Relaxed crystal structures

Cu2GeTeSe2 (Imm2), relaxed in r2SCAN:
{"group": "Imm2", "cell": {"a": 4.074, "b": 11.953, "c": 5.741}, "sites": [["Cu", "4d", 0, 0.3237, 0], ["Ge", "2a", 0, 0, 0.0632], ["Te", "2b", 0, 0.5, 0.2622], ["Se", "4d", 0, 0.1721, 0.2765]]}

HgCd2TeSe2 (Imm2), relaxed in r2SCAN:
{"group": "Imm2", "cell": {"a": 4.46, "b": 13.355, "c": 6.259}, "sites": [["Cd", "4d", 0, 0.3246, 0], ["Hg", "2a", 0, 0, 0.0299], ["Te", "2b", 0, 0.5, 0.256], ["Se", "4d", 0, 0.1692, 0.2652]]}

HgCd2Te3 (Imm2), relaxed in r2SCAN:
{"group": "Imm2", "cell": {"a": 4.646, "b": 13.926, "c": 6.568}, "sites": [["Cd", "4d", 0, 0.3332, 0], ["Hg", "2a", 0, 0, 0.0003], ["Te", "2b", 0, 0.5, 0.2489], ["Te", "4d", 0, 0.1671, 0.2513]]}

HgCd2Te3 (Imm2), relaxed in HSEsol:
{"group": "Imm2", "cell": {"a": 4.583, "b": 13.745, "c": 6.466}, "sites": [["Cd", "4d", 0, 0.3334, 0], ["Hg", "2a", 0, 0, 0.0006], ["Te", "2b", 0, 0.5, 0.2503], ["Te", "4d", 0, 0.1668, 0.2505]]}

Cd2InSbTe2 (Imm2), relaxed in r2SCAN:
{"group": "Imm2", "cell": {"a": 4.629, "b": 13.951, "c": 6.573}, "sites": [["Cd", "4d", 0, 0.3382, 0], ["In", "2a", 0, 0, 0.9873], ["Sb", "2b", 0, 0.5, 0.2478], ["Te", "4d", 0, 0.1665, 0.2419]]}

ZnGa2Sb2Te (Imm2), relaxed in r2SCAN:
{"group": "Imm2", "cell": {"a": 4.331, "b": 13.027, "c": 6.134}, "sites": [["Ga", "4d", 0, 0.3278, 0], ["Zn", "2a", 0, 0, 0.0088], ["Te", "2b", 0, 0.5, 0.2489], ["Sb", "4d", 0, 0.1647, 0.2542]]}

CdGa2Sb2Te (Imm2), relaxed in r2SCAN:
{"group": "Imm2", "cell": {"a": 4.383, "b": 13.348, "c": 6.324}, "sites": [["Ga", "4d", 0, 0.3257, 0], ["Cd", "2a", 0, 0, 0.0126], ["Te", "2b", 0, 0.5, 0.2206], ["Sb", "4d", 0, 0.1727, 0.2639]]}

ZnIn2As2Te (Imm2), relaxed in r2SCAN:
{"group": "Imm2", "cell": {"a": 4.319, "b": 12.958, "c": 6.118}, "sites": [["In", "4d", 0, 0.3215, 0], ["Zn", "2a", 0, 0, 0.0449], ["Te", "2b", 0, 0.5, 0.2828], ["As", "4d", 0, 0.1593, 0.2575]]}

ZnIn2As2Te (Cc), relaxed in r2SCAN:
{"group": "Cc", "cell": {"a": 7.484, "b": 12.971, "c": 7.48, "beta": 109.38}, "sites": [["Zn", "4a", 0.02, 0.094, 0.02], ["In", "4a", -0.0199, 0.4154, -0.0022], ["In", "4a", 0.0125, 0.739, -0.0004], ["Te", "4a", 0.3877, 0.4221, 0.1403], ["As", "4a", 0.3643, 0.0829, 0.1253], ["As", "4a", 0.3855, 0.743, 0.1278]]}

ZnIn2As2Te (Pmn21), relaxed in r2SCAN:
{"group": "Pmn2_1", "cell": {"a": 4.318, "b": 12.978, "c": 6.111}, "sites": [["Zn", "2a", 0, 0.0914, 0.035], ["In", "2a", 0, 0.4137, 0.0152], ["In", "2a", 0, 0.7421, 0.0028], ["Te", "2a", 0, 0.9205, 0.2802], ["As", "2a", 0, 0.2458, 0.2582], ["As", "2a", 0, 0.581, 0.2646]]}
